Relaxed structures: Pm-3m Sr3SnO(100) on C2/m CuAl(10-1)

6 cells of Sr3SnO(100) on 4 of CuAl(10-1), with [001] along [111]; the film is strained by +4.6% and −3.7% in the plane and −0.1% along its normal. The learned potential PET-MAD placed the film on the substrate, for up to three pairs of terminations. DFT then relaxed up to 6 Å on each side of the interface, with the rest of the substrate held and the rest of the film rigid, and the same atoms of each slab alone.

The interface (80 Al, 80 Cu, 18 O, 18 Sn and 54 Sr atoms), relaxed in r2SCAN+rVV10:
250
Lattice="4.0622 9.7954 0 -12.1865 9.7954 0 0 0 43.2" pbc="T T F"
Al -6.098 6.399 7.582
Al -2.036 6.399 7.582
Al 2.026 6.399 7.582
Al -6.098 16.195 7.582
Al -8.126 8.195 8.067
Al -4.064 8.195 8.067
Al -0.001 8.195 8.067
Al -8.126 17.991 8.067
Cu -0.001 1.003 8.417
Cu -8.126 10.798 8.417
Cu -4.063 10.798 8.417
Cu -0.001 10.798 8.417
Al -4.064 3.604 8.829
Al -0.002 3.604 8.829
Al -8.126 13.399 8.829
Al -4.064 13.399 8.829
Al -10.157 9.722 9.163
Al -6.095 9.722 9.163
Al -2.033 9.722 9.163
Al 2.03 9.722 9.163
Cu -2.032 2.321 9.31
Cu -10.156 12.116 9.31
Cu -6.094 12.116 9.31
Cu -2.032 12.116 9.31
Cu -2.033 4.835 9.46
Cu -10.157 14.631 9.46
Cu -6.095 14.631 9.46
Cu -2.033 14.631 9.46
Cu -6.096 7.428 9.787
Cu -2.034 7.428 9.787
Cu 2.029 7.428 9.787
Cu -6.096 17.223 9.787
Al -4.063 6.081 10.202
Al -0.001 6.081 10.202
Al -8.125 15.877 10.202
Al -4.063 15.877 10.202
Cu -8.126 8.745 10.558
Cu -4.064 8.745 10.558
Cu -0.001 8.745 10.558
Cu -8.126 18.54 10.558
Al -0.002 1.45 10.797
Al -8.126 11.245 10.797
Al -4.064 11.245 10.797
Al -0.002 11.245 10.797
Al -2.032 3.339 11.512
Al -10.156 13.135 11.512
Al -6.094 13.135 11.512
Al -2.032 13.135 11.512
Cu -6.094 5.925 11.791
Cu -2.031 5.925 11.791
Cu 2.031 5.925 11.791
Cu -6.094 15.721 11.791
Al -10.155 8.65 12.054
Al -6.093 8.65 12.054
Al -2.031 8.65 12.054
Al 2.031 8.65 12.054
Cu -8.125 7.272 12.696
Cu -4.063 7.272 12.696
Cu -0.001 7.272 12.696
Cu -8.126 17.068 12.696
Al -4.061 4.898 12.837
Al 0.001 4.898 12.837
Al -8.123 14.694 12.837
Al -4.061 14.694 12.837
Cu -0.002 0.006 12.874
Cu -8.126 9.801 12.874
Cu -4.064 9.801 12.874
Cu -0.002 9.801 12.874
Cu 0 2.539 12.958
Cu -8.124 12.335 12.958
Cu -4.062 12.335 12.958
Cu 0 12.335 12.958
Al -10.155 11.008 13.641
Al -6.093 11.008 13.641
Al -2.031 11.008 13.641
Al 2.031 11.008 13.641
Cu -2.031 3.843 13.951
Cu -10.155 13.639 13.951
Cu -6.093 13.639 13.951
Cu -2.031 13.639 13.951
Al -6.093 6.436 14.163
Al -2.031 6.436 14.163
Al 2.031 6.436 14.163
Al -6.093 16.231 14.163
Al -8.124 8.278 14.924
Al -4.062 8.278 14.924
Al 0 8.278 14.924
Al -8.124 18.074 14.924
Cu 0 1.076 15.136
Cu -8.124 10.871 15.136
Cu -4.062 10.871 15.136
Cu 0 10.871 15.136
Al 0.001 3.736 15.474
Al -4.06 3.752 15.467
Al -8.127 13.526 15.474
Al -4.058 13.544 15.477
Cu -10.162 12.185 16.049
Cu -6.091 12.191 16.048
Cu -2.031 2.421 16.145
Cu -2.027 12.209 16.07
Cu -2.027 4.941 16.23
Cu 2.032 4.949 16.219
Cu -6.088 14.764 16.172
Cu -6.094 4.945 16.264
Al -10.143 9.805 16.274
Al -2.032 9.806 16.254
Al 2.032 9.836 16.327
Cu -6.071 7.424 16.428
Cu -2.042 7.412 16.397
Cu 2.045 7.433 16.433
Al -6.098 9.825 16.353
Cu -6.111 17.219 16.396
Al 0.008 6.09 17.116
Al -8.13 15.869 17.111
Al -4.054 15.928 17.134
Al -4.064 6.025 17.205
Cu -8.133 8.718 17.331
Cu -4.056 8.76 17.306
Cu 0.003 8.75 17.285
Cu -8.109 18.599 17.328
Al -8.179 11.356 17.531
Al -3.992 11.379 17.518
Al 0.045 1.555 17.557
Al -0.052 11.383 17.552
Al -10.14 13.237 18.227
Al -6.179 13.406 18.156
Al -2.112 3.619 18.34
Al -1.975 13.293 18.33
Cu -6.096 15.865 18.644
Cu 2.043 5.95 18.721
Cu -2.005 6.06 18.68
Cu -6.098 5.961 18.777
Al -2.012 8.616 18.82
Al -6.107 8.482 18.926
Al 2.05 8.504 18.916
Al -10.13 8.644 18.89
Cu -4.031 7.336 19.409
Cu -0.005 7.317 19.427
Cu -8.087 17.135 19.362
Cu 0.008 9.827 19.529
Al -6.075 11.089 19.496
Cu -8.126 9.831 19.555
Cu -4.015 9.833 19.579
Al 2.093 11.058 19.582
Cu 0.142 2.507 19.741
Cu -8.159 7.346 19.665
Cu -4.017 12.35 19.687
Cu -8.156 12.374 19.714
Al -4.169 14.742 19.653
Al -0.059 4.908 19.775
Cu -12.094 9.812 19.764
Cu -0.019 12.387 19.751
Al -8.035 14.777 19.857
Al -3.951 5.025 20.009
Al -1.974 11.084 20.191
Cu -10.182 13.736 20.54
Cu -6.072 13.337 20.558
Al -9.951 11.059 20.68
Cu -2.197 13.737 20.728
Cu -2.015 3.411 20.815
Sr 2.192 6.827 22.096
Sr -5.887 6.85 22.221
Sr -2.583 8.414 22.196
Sr -6.643 18.127 22.304
Sr -7.17 10.088 22.468
O -9.749 10.825 22.514
Sr 0.737 9.994 22.551
O -2.692 14.229 22.731
Sr -5.168 15.098 22.74
Sr 0.103 2.026 22.751
O -2.061 3.055 22.842
O -0.121 7.717 22.824
O -4.879 9.275 22.82
Sr -3.932 11.703 22.754
Sr -4.435 3.571 22.926
Sr -1.078 5.396 22.879
Sr -8.44 13.521 22.925
O -7.593 15.88 22.861
Sn -8.249 7.7 25.122
Sn 3.25 9.371 25.143
Sr -9.64 10.83 25.126
Sn -3.508 6.053 25.249
Sr -0.065 7.759 25.199
Sr -4.858 9.19 25.169
Sn -1.462 10.965 25.215
Sn -6.194 12.58 25.234
Sr -2.784 14.305 25.192
Sr -7.646 16.02 25.214
Sr -2.124 2.784 25.269
Sn 1.249 4.404 25.252
Sr 0.222 1.982 27.765
O -2.147 2.798 27.765
Sr -1.132 5.247 27.765
Sr -5.871 6.88 27.765
Sr 2.253 6.88 27.765
O -0.116 7.696 27.765
Sr -2.486 8.512 27.765
O -4.856 9.329 27.765
Sr -7.225 10.145 27.765
Sr 0.899 10.145 27.765
O -9.595 10.961 27.765
Sr -3.84 11.777 27.765
Sr -8.579 13.41 27.765
Sr -0.455 13.41 27.765
O -2.825 14.226 27.765
Sr -5.194 15.043 27.765
O -7.564 15.859 27.765
Sr -6.548 18.308 27.765
Sr -2.147 2.798 30.328
Sn 1.238 4.431 30.328
Sn -3.502 6.063 30.328
Sn -8.241 7.696 30.328
Sr -0.116 7.696 30.328
Sr -4.856 9.329 30.328
Sn 3.269 9.329 30.328
Sr -9.595 10.961 30.328
Sn -1.47 10.961 30.328
Sn -6.21 12.594 30.328
Sr -2.825 14.226 30.328
Sr -7.564 15.859 30.328
Sr 0.219 1.985 32.936
Sr -1.133 5.248 32.901
Sr -5.872 6.881 32.901
Sr 2.25 6.883 32.936
Sr -2.489 8.515 32.936
Sr -7.228 10.148 32.936
Sr 0.898 10.146 32.901
Sr -3.841 11.779 32.901
Sr -8.58 13.411 32.901
Sr -0.458 13.413 32.936
Sr -5.197 15.046 32.936
Sr -6.549 18.309 32.901
O -2.149 2.799 32.951
O -0.118 7.697 32.951
O -4.858 9.329 32.951
O -9.597 10.962 32.951
O -2.826 14.227 32.951
O -7.566 15.86 32.951
Sn 1.237 4.433 35.287
Sn -3.502 6.066 35.287
Sn -8.241 7.698 35.287
Sn 3.268 9.331 35.287
Sn -1.471 10.963 35.287
Sn -6.21 12.596 35.287
Sr -2.151 2.796 35.647
Sr -0.12 7.694 35.647
Sr -4.859 9.327 35.647
Sr -9.599 10.959 35.647
Sr -2.828 14.224 35.647
Sr -7.567 15.857 35.647

The strained slab of Pm-3m Sr3SnO(100) alone (18 O, 18 Sn and 54 Sr atoms), relaxed in r2SCAN+rVV10:
90
Lattice="4.0622 9.7954 0 -12.1865 9.7954 0 0 0 26.88" pbc="T T F"
Sr 0.232 1.972 6.843
Sr 2.263 6.87 6.843
Sr -2.476 8.502 6.843
Sr -7.215 10.135 6.843
Sr -0.445 13.4 6.843
Sr -5.184 15.032 6.843
O -2.139 2.785 7.129
Sr -1.12 5.239 7.057
Sr -5.859 6.871 7.057
O -0.108 7.682 7.129
O -4.847 9.315 7.129
Sr 0.911 10.136 7.057
O -9.586 10.947 7.129
Sr -3.828 11.769 7.057
Sr -8.567 13.401 7.057
O -2.816 14.213 7.129
O -7.555 15.845 7.129
Sr -6.536 18.299 7.057
Sn 1.248 4.421 9.51
Sn -3.491 6.054 9.51
Sn -8.23 7.686 9.51
Sn 3.28 9.319 9.51
Sn -1.46 10.951 9.51
Sn -6.199 12.584 9.51
Sr -2.137 2.789 9.558
Sr -0.106 7.687 9.558
Sr -4.845 9.319 9.558
Sr -9.584 10.952 9.558
Sr -2.814 14.217 9.558
Sr -7.553 15.85 9.558
Sr 0.234 1.974 12.13
O -2.136 2.79 12.13
Sr -1.121 5.239 12.13
Sr -5.86 6.872 12.13
Sr 2.265 6.872 12.13
O -0.105 7.688 12.13
Sr -2.475 8.504 12.13
O -4.844 9.321 12.13
Sr -7.214 10.137 12.13
Sr 0.911 10.137 12.13
O -9.583 10.953 12.13
Sr -3.829 11.77 12.13
Sr -8.568 13.402 12.13
Sr -0.443 13.402 12.13
O -2.813 14.218 12.13
Sr -5.183 15.035 12.13
O -7.552 15.851 12.13
Sr -6.537 18.3 12.13
Sr -2.136 2.79 14.693
Sn 1.249 4.423 14.693
Sn -3.49 6.056 14.693
Sn -8.229 7.688 14.693
Sr -0.105 7.688 14.693
Sr -4.844 9.321 14.693
Sn 3.28 9.321 14.693
Sr -9.583 10.953 14.693
Sn -1.459 10.953 14.693
Sn -6.198 12.586 14.693
Sr -2.813 14.218 14.693
Sr -7.552 15.851 14.693
Sr 0.231 1.977 17.302
O -2.138 2.791 17.316
Sr -1.122 5.24 17.266
Sr -5.861 6.873 17.266
Sr 2.262 6.875 17.302
O -0.107 7.689 17.316
Sr -2.478 8.507 17.302
O -4.846 9.321 17.316
Sr -7.217 10.14 17.302
Sr 0.909 10.138 17.266
O -9.585 10.954 17.316
Sr -3.83 11.771 17.266
Sr -8.569 13.403 17.266
Sr -0.446 13.405 17.302
O -2.815 14.219 17.316
Sr -5.186 15.038 17.302
O -7.554 15.852 17.316
Sr -6.538 18.301 17.266
Sn 1.249 4.425 19.652
Sn -3.491 6.058 19.652
Sn -8.23 7.69 19.652
Sn 3.28 9.323 19.652
Sn -1.46 10.956 19.652
Sn -6.199 12.588 19.652
Sr -2.14 2.789 20.012
Sr -0.109 7.686 20.012
Sr -4.848 9.319 20.012
Sr -9.587 10.951 20.012
Sr -2.817 14.217 20.012
Sr -7.556 15.849 20.012

The interface (80 Al, 80 Cu, 18 O, 18 Sn and 54 Sr atoms), relaxed in r2SCAN+rVV10:
250
Lattice="4.0622 9.7954 0 -12.1865 9.7954 0 0 0 43.2" pbc="T T F"
Cu -6.094 6.043 7.587
Cu -2.032 6.043 7.587
Cu 2.03 6.043 7.587
Cu -6.094 15.838 7.587
Al -10.156 8.544 8.098
Al -6.094 8.544 8.098
Al -2.032 8.544 8.098
Al 2.03 8.544 8.098
Al -4.063 4.831 8.28
Al -0.001 4.831 8.28
Al -8.125 14.626 8.28
Al -4.063 14.626 8.28
Cu -8.124 7.257 8.392
Cu -4.062 7.257 8.392
Cu 0 7.257 8.392
Cu -8.124 17.052 8.392
Cu -8.125 9.779 8.64
Cu -4.063 9.779 8.64
Cu -0.001 9.779 8.64
Cu -8.125 19.574 8.64
Cu 0 2.511 8.875
Cu -8.124 12.306 8.875
Cu -4.062 12.306 8.875
Cu 0 12.306 8.875
Al -10.155 11.064 9.241
Al -6.093 11.063 9.241
Al -2.03 11.063 9.241
Al 2.032 11.064 9.241
Cu -2.032 3.859 9.462
Cu -10.156 13.655 9.462
Cu -6.094 13.655 9.462
Cu -2.032 13.655 9.462
Al -6.094 6.321 9.941
Al -2.032 6.321 9.941
Al 2.03 6.321 9.941
Al -6.094 16.116 9.941
Al -8.126 8.22 10.603
Al -4.064 8.22 10.603
Al -0.002 8.22 10.603
Al -8.126 18.016 10.603
Cu -0.001 1.043 10.887
Cu -8.125 10.838 10.887
Cu -4.063 10.838 10.887
Cu -0.001 10.838 10.887
Al -4.062 3.772 11.057
Al 0 3.772 11.057
Al -8.124 13.567 11.057
Al -4.062 13.567 11.057
Cu -2.032 2.398 11.733
Cu -10.156 12.194 11.733
Cu -6.094 12.194 11.733
Cu -2.032 12.194 11.733
Cu -2.033 4.889 11.942
Al -10.155 9.803 11.857
Al -6.092 9.803 11.857
Al -2.03 9.803 11.857
Al 2.032 9.803 11.857
Cu -10.157 14.685 11.942
Cu -6.095 14.685 11.942
Cu -2.033 14.685 11.942
Cu -6.093 7.441 12.11
Cu -2.031 7.441 12.11
Cu 2.031 7.441 12.11
Cu -6.093 17.237 12.11
Al -4.062 6.117 12.698
Al 0 6.117 12.698
Al -8.124 15.913 12.698
Al -4.062 15.913 12.698
Cu -8.124 8.748 13.009
Cu -4.062 8.748 13.009
Cu 0 8.748 13.009
Cu -8.124 18.543 13.009
Al 0 1.545 13.22
Al -8.124 11.341 13.22
Al -4.062 11.341 13.22
Al 0 11.341 13.22
Al -2.031 3.388 13.982
Al -10.155 13.183 13.982
Al -6.093 13.183 13.982
Al -2.031 13.183 13.982
Cu -6.093 5.981 14.193
Cu -2.031 5.981 14.193
Cu 2.031 5.981 14.193
Cu -6.093 15.776 14.193
Al -10.155 8.611 14.504
Al -6.093 8.611 14.504
Al -2.031 8.611 14.504
Al 2.031 8.611 14.504
Cu -4.062 7.282 15.128
Cu -0.005 7.3 15.138
Cu -8.122 17.091 15.12
Cu -8.123 7.304 15.182
Cu -0.004 0.032 15.276
Al 0.003 4.919 15.294
Cu -8.141 9.818 15.279
Cu -4.057 9.811 15.266
Cu -0.014 9.834 15.273
Al -8.131 14.731 15.344
Al -4.033 14.723 15.296
Cu -0.009 2.548 15.42
Al -4.072 4.928 15.35
Cu -8.121 12.353 15.417
Cu -4.062 12.351 15.423
Cu 0.001 12.354 15.422
Al -6.094 10.975 16.035
Al -10.17 11.016 16.108
Al -2.039 11.016 16.075
Al 2.017 10.991 16.071
Cu -2.066 3.886 16.43
Cu -10.125 13.642 16.407
Cu -6.095 13.722 16.361
Cu -2.003 13.643 16.458
Al 2.001 6.473 16.619
Al -6.111 6.44 16.658
Al -1.998 6.416 16.701
Al -6.071 16.271 16.666
Al -4.048 8.274 17.33
Al -0.021 8.407 17.331
Al -8.117 18.138 17.309
Al -8.108 8.362 17.42
Cu -8.141 10.896 17.518
Cu -4.041 10.857 17.519
Cu -0.016 1.064 17.574
Cu -0.041 10.95 17.558
Al 0.003 3.705 17.784
Al -4.047 13.53 17.861
Al -8.121 13.501 17.996
Al -4.063 3.801 18.059
Cu -6.073 12.151 18.288
Cu -2.045 2.376 18.412
Cu 2.067 5.001 18.674
Cu -6.051 14.733 18.749
Cu -6.065 5.018 18.82
Cu -6.036 7.493 18.801
Cu -2.059 7.486 18.849
Cu 2.059 7.502 18.785
Al -10.154 9.866 18.818
Al -2.049 9.88 18.808
Cu -10.22 12.3 18.768
Cu -2.065 12.337 18.787
Cu -6.088 17.29 18.862
Cu -1.965 4.864 18.969
Al -6.161 9.854 18.975
Al 1.954 9.853 18.961
Al 0.001 6.328 19.184
Al -8.076 16.013 19.293
Al -4.046 16.127 19.416
Al -3.987 6.203 19.732
Cu -4.076 8.796 19.664
Cu -8.149 18.556 19.703
Cu -0.051 8.782 19.791
Cu -8.163 8.778 19.943
Al -4.088 11.318 19.917
Al -8.2 11.365 19.918
Al -0.025 1.431 20.008
Al -0.106 11.35 19.991
Al 0.569 4.059 20.394
Al -6.158 12.983 20.559
Al -3.434 13.879 20.668
Al -2.052 3.062 20.799
Sr 2.109 7.125 22.056
Sr -5.928 7.483 22.144
Sr -2.497 9.043 22.269
Sr -10.533 9.122 22.324
Sr -4.704 3.903 22.364
O -3.083 14.186 22.425
Sr -5.608 15.536 22.413
Sr -1.333 5.805 22.474
Sr -8.824 13.661 22.478
O -2.211 3.228 22.604
O -7.935 15.982 22.728
O -0.219 8.044 22.795
Sr 0.9 10.267 22.767
Sr -7.284 10.53 22.798
O -4.969 9.631 22.93
O -9.712 11.313 22.949
Sr 0.188 2.384 23.102
Sr -4.145 11.975 23.119
Sn -3.684 6.307 25.121
Sn -8.392 7.97 25.089
Sr -2.945 14.641 25.086
Sr -7.85 16.207 25.096
Sr -2.393 3.183 25.184
Sr -0.251 7.945 25.173
Sr -4.988 9.378 25.244
Sn 3.162 9.671 25.206
Sn -1.54 11.298 25.156
Sn 1.066 4.762 25.267
Sr -9.644 11.242 25.297
Sn -6.412 12.921 25.303
Sr 0.064 2.284 27.758
O -2.305 3.1 27.758
Sr -4.675 3.917 27.758
Sr -1.29 5.549 27.758
Sr -6.029 7.182 27.758
Sr 2.095 7.182 27.758
O -0.274 7.998 27.758
Sr -10.768 8.814 27.758
Sr -2.644 8.814 27.758
O -5.014 9.631 27.758
Sr -7.383 10.447 27.758
Sr 0.741 10.447 27.758
O -9.753 11.263 27.758
Sr -3.998 12.079 27.758
Sr -8.737 13.712 27.758
O -2.982 14.528 27.758
Sr -5.352 15.345 27.758
O -7.722 16.161 27.758
Sr -2.305 3.1 30.321
Sn 1.08 4.733 30.321
Sn -3.66 6.365 30.321
Sn -8.399 7.998 30.321
Sr -0.274 7.998 30.321
Sr -5.014 9.631 30.321
Sn 3.111 9.631 30.321
Sr -9.753 11.263 30.321
Sn -1.628 11.263 30.321
Sn -6.368 12.896 30.321
Sr -2.982 14.528 30.321
Sr -7.722 16.161 30.321
Sr 0.061 2.287 32.93
O -2.308 3.101 32.945
Sr -4.678 3.92 32.93
Sr -1.291 5.55 32.895
Sr -6.03 7.183 32.895
Sr 2.092 7.185 32.93
O -0.276 7.999 32.945
Sr -10.769 8.816 32.895
Sr -2.647 8.817 32.93
O -5.016 9.631 32.945
Sr -7.386 10.45 32.93
Sr 0.74 10.448 32.895
O -9.755 11.264 32.945
Sr -3.999 12.081 32.895
Sr -8.739 13.713 32.895
O -2.985 14.529 32.945
Sr -5.355 15.348 32.93
O -7.724 16.162 32.945
Sn 1.079 4.735 35.281
Sn -3.66 6.368 35.281
Sn -8.399 8 35.281
Sn 3.11 9.633 35.281
Sn -1.629 11.265 35.281
Sn -6.368 12.898 35.281
Sr -2.309 3.099 35.641
Sr -0.278 7.996 35.641
Sr -5.017 9.629 35.641
Sr -9.757 11.261 35.641
Sr -2.986 14.527 35.641
Sr -7.726 16.159 35.641

The interface (80 Al, 80 Cu, 18 O, 18 Sn and 54 Sr atoms), relaxed in r2SCAN+rVV10:
250
Lattice="4.0622 9.7954 0 -12.1865 9.7954 0 0 0 40.96" pbc="T T F"
Al -8.126 8.262 6.579
Al -4.064 8.262 6.579
Al -0.002 8.262 6.579
Al -8.126 18.058 6.579
Cu -0.001 1.041 6.832
Cu -8.126 10.837 6.832
Cu -4.063 10.837 6.832
Cu -0.001 10.837 6.832
Al -4.062 3.603 7.338
Al 0 3.603 7.338
Al -8.124 13.398 7.338
Al -4.062 13.398 7.338
Al -10.156 9.746 7.597
Al -6.094 9.745 7.597
Al -2.032 9.745 7.597
Al 2.03 9.746 7.597
Cu -2.031 2.34 7.706
Cu -10.156 12.136 7.706
Cu -6.093 12.136 7.706
Cu -2.031 12.136 7.706
Cu -2.032 4.844 7.918
Cu -6.094 7.388 7.91
Cu -2.032 7.388 7.91
Cu 2.03 7.388 7.91
Cu -10.156 14.639 7.918
Cu -6.094 14.639 7.918
Cu -2.031 14.639 7.918
Cu -6.094 17.184 7.91
Al -4.062 6.134 8.517
Al 0 6.134 8.517
Al -8.124 15.93 8.517
Al -4.062 15.93 8.517
Cu -8.125 8.735 8.989
Cu -4.063 8.735 8.989
Cu -0.001 8.735 8.989
Cu -8.125 18.531 8.989
Al 0 1.433 9.219
Al -8.124 11.228 9.219
Al -4.062 11.228 9.219
Al 0 11.228 9.219
Al -2.031 3.332 9.917
Al -10.156 13.128 9.917
Al -6.093 13.128 9.917
Al -2.031 13.128 9.917
Cu -6.094 5.993 10.127
Cu -2.032 5.993 10.127
Cu 2.03 5.993 10.127
Cu -6.094 15.788 10.127
Al -10.156 8.627 10.418
Al -6.094 8.627 10.418
Al -2.032 8.627 10.418
Al 2.03 8.627 10.418
Cu -8.125 7.27 11.092
Cu -4.063 7.27 11.092
Cu -0.001 7.27 11.092
Cu -8.125 17.065 11.092
Al -4.061 4.902 11.161
Al 0.001 4.902 11.161
Al -8.123 14.697 11.161
Al -4.061 14.697 11.161
Cu -8.127 9.794 11.268
Cu -4.064 9.794 11.268
Cu -0.002 9.794 11.268
Cu 4.06 9.794 11.268
Cu -0.001 2.54 11.406
Cu -8.125 12.335 11.406
Cu -4.063 12.335 11.406
Cu 0 12.335 11.406
Al -10.155 11.008 12.015
Al -6.093 11.008 12.015
Al -2.031 11.008 12.015
Al 2.031 11.008 12.015
Cu -2.031 3.843 12.326
Cu -10.155 13.639 12.326
Cu -6.093 13.639 12.326
Cu -2.031 13.639 12.326
Al -6.093 6.436 12.537
Al -2.031 6.436 12.537
Al 2.031 6.436 12.537
Al -6.093 16.231 12.537
Al -8.124 8.278 13.298
Al -4.062 8.278 13.298
Al 0 8.278 13.298
Al -8.124 18.074 13.298
Cu 0 1.076 13.51
Cu -8.124 10.871 13.51
Cu -4.062 10.871 13.51
Cu 0 10.871 13.51
Al -4.062 3.706 13.82
Al 0 3.706 13.82
Al -8.124 13.502 13.82
Al -4.062 13.502 13.82
Cu -2.02 2.378 14.434
Cu -6.089 12.15 14.396
Cu -2.035 4.956 14.541
Cu -10.161 12.196 14.47
Cu -2.041 12.187 14.461
Cu -6.093 14.748 14.528
Cu -6.082 4.934 14.582
Cu 2.022 4.925 14.597
Cu 2.023 7.443 14.735
Al -10.169 9.817 14.686
Al -6.066 9.8 14.732
Al -2.04 9.797 14.701
Al 2.033 9.816 14.726
Cu -6.074 7.429 14.779
Cu -2.05 7.429 14.767
Cu -6.093 17.236 14.75
Al -0.021 6.102 15.445
Al -8.135 15.899 15.418
Al -4.043 15.903 15.42
Al -4.061 6.085 15.512
Cu -8.125 8.731 15.723
Cu -0.019 8.691 15.738
Cu -8.12 18.502 15.732
Cu -4.043 8.679 15.801
Al -8.158 11.333 15.943
Al -0.044 11.34 15.935
Al 0.025 1.625 15.973
Al -4.028 11.358 15.965
Al -2.21 3.574 16.502
Al -6.147 13.313 16.472
Al -10.126 13.288 16.717
Al -1.992 13.324 16.655
Cu 2.019 6.011 16.842
Cu -6.103 15.766 16.827
Cu -2.044 6.01 16.947
Cu -6.067 6.001 16.957
Al 2.02 8.547 17.309
Al -10.156 8.555 17.31
Al -6.055 8.529 17.353
Al -2.054 8.531 17.397
Cu 0.021 0.056 17.946
Cu -8.158 7.311 17.874
Cu -0.068 7.311 18.032
Cu -8.078 9.804 18.034
Cu 0.013 9.829 17.965
Cu -8.12 17.153 18.007
Al 0.086 4.916 18.144
Cu -4.038 9.839 18.067
Al -6.078 11.163 18.087
Al 2.044 11.175 18.088
Cu -8.124 12.398 18.099
Cu -0.02 12.411 18.105
Al -4.027 14.733 18.083
Cu -4.015 12.368 18.189
Al -8.182 14.787 18.18
Cu 0.102 2.53 18.317
Al -1.997 11.123 18.313
Al -4.115 4.998 18.351
Cu -4.068 7.37 18.366
Al -10.085 11.066 18.386
Cu -1.959 3.78 18.847
Cu -6.078 13.662 18.795
Al 1.963 6.573 19.238
Cu -2.041 13.707 19.154
Al -6.081 16.077 19.225
Cu -10.043 13.616 19.289
Al -6.395 6.605 19.436
Al -2.019 6.106 19.472
Sr 2.425 9.553 20.909
Sr -9.149 8.554 20.999
Sr -5.507 9.772 21.007
O -6.617 7.287 21.129
Sr -0.925 8.498 21.069
Sr -3.283 2.993 21.347
O -1.908 6.215 21.295
Sr -7.41 12.759 21.266
Sr -4.16 14.491 21.447
Sr 0.325 4.984 21.474
Sr -10.879 11.454 21.538
Sr -2.484 11.565 21.529
O -0.029 10.613 21.643
O -9.685 13.625 21.586
Sr -8.212 16.343 21.633
O -7.485 18.81 21.642
Sr -4.353 6.416 21.657
O -4.897 12.108 21.685
Sr -6.912 7.357 23.869
Sn -3.452 8.962 23.909
Sn -8.227 10.536 23.913
Sn -0.803 2.503 23.983
Sr -1.947 5.832 23.961
Sn 1.33 7.315 23.976
Sr 0.04 10.517 23.989
Sr -4.985 12.104 24.016
Sr -9.531 13.826 23.988
Sn -1.424 13.879 23.96
Sr -7.504 18.79 24.001
Sn -6.141 15.468 24.086
Sr -3.111 3.248 26.538
Sr 0.274 4.881 26.538
O -2.095 5.697 26.538
Sr -4.465 6.513 26.538
O -6.835 7.33 26.538
Sr -9.204 8.146 26.538
Sr -1.08 8.146 26.538
Sr -5.819 9.779 26.538
Sr 2.305 9.779 26.538
O -0.064 10.595 26.538
Sr -10.558 11.411 26.538
Sr -2.434 11.411 26.538
O -4.803 12.227 26.538
Sr -7.173 13.044 26.538
O -9.543 13.86 26.538
Sr -3.788 14.676 26.538
Sr -8.527 16.309 26.538
O -7.512 18.758 26.538
Sn -0.741 2.432 29.101
Sr -2.095 5.697 29.101
Sr -6.835 7.33 29.101
Sn 1.29 7.33 29.101
Sn -3.45 8.962 29.101
Sn -8.189 10.595 29.101
Sr -0.064 10.595 29.101
Sr -4.803 12.227 29.101
Sr -9.543 13.86 29.101
Sn -1.418 13.86 29.101
Sn -6.158 15.493 29.101
Sr -7.512 18.758 29.101
Sr -3.112 3.249 31.674
Sr 0.271 4.884 31.71
O -2.097 5.698 31.724
Sr -4.468 6.516 31.71
O -6.837 7.33 31.724
Sr -9.207 8.149 31.71
Sr -1.081 8.147 31.674
Sr -5.82 9.78 31.674
Sr 2.302 9.782 31.71
O -0.066 10.596 31.724
Sr -10.559 11.412 31.674
Sr -2.437 11.414 31.71
O -4.806 12.228 31.724
Sr -7.176 13.047 31.71
O -9.545 13.861 31.724
Sr -3.789 14.678 31.674
Sr -8.528 16.31 31.674
O -7.514 18.758 31.724
Sn -0.742 2.434 34.06
Sn 1.289 7.332 34.06
Sn -3.45 8.965 34.06
Sn -8.189 10.597 34.06
Sn -1.419 13.862 34.06
Sn -6.158 15.495 34.06
Sr -2.099 5.695 34.42
Sr -6.838 7.328 34.42
Sr -0.068 10.593 34.42
Sr -4.807 12.226 34.42
Sr -9.546 13.858 34.42
Sr -7.515 18.756 34.42
